Relaxed crystal structures

Dy2PtSi3 (Fmmm), relaxed in r2SCAN:
{"group": "Fmmm", "cell": {"a": 8.085, "b": 8.193, "c": 14.012}, "sites": [["Dy", "8f", 0.25, 0.25, 0.25], ["Dy", "8h", 0, 0.2465, 0], ["Pt", "8i", 0, 0, 0.3329], ["Si", "8i", 0, 0, 0.1657], ["Si", "16n", 0.2498, 0, 0.083]]}

DyAu2Si2 (I4/mmm), relaxed in r2SCAN:
{"group": "I4/mmm", "cell": {"a": 4.24, "c": 10.166}, "sites": [["Dy", "2a", 0, 0, 0], ["Au", "4d", 0, 0.5, 0.25], ["Si", "4e", 0, 0, 0.3876]]}

DyPd2Si2 (I4/mmm), relaxed in r2SCAN:
{"group": "I4/mmm", "cell": {"a": 4.129, "c": 9.902}, "sites": [["Dy", "2a", 0, 0, 0], ["Pd", "4d", 0, 0.5, 0.25], ["Si", "4e", 0, 0, 0.3831]]}

DyIrSi (Pnma), relaxed in r2SCAN:
{"group": "Pnma", "cell": {"a": 6.856, "b": 4.228, "c": 7.361}, "sites": [["Dy", "4c", -0.0013, 0.25, 0.1869], ["Ir", "4c", 0.1553, 0.25, 0.5675], ["Si", "4c", 0.2999, 0.25, 0.8907]]}

DyAgSi (P-62m), relaxed in r2SCAN:
{"group": "P-62m", "cell": {"a": 7.018, "c": 4.181}, "sites": [["Dy", "3f", 0.4178, 0, 0], ["Ag", "3g", 0.7498, 0, 0.5], ["Si", "1a", 0, 0, 0], ["Si", "2d", "1/3", "2/3", 0.5]]}
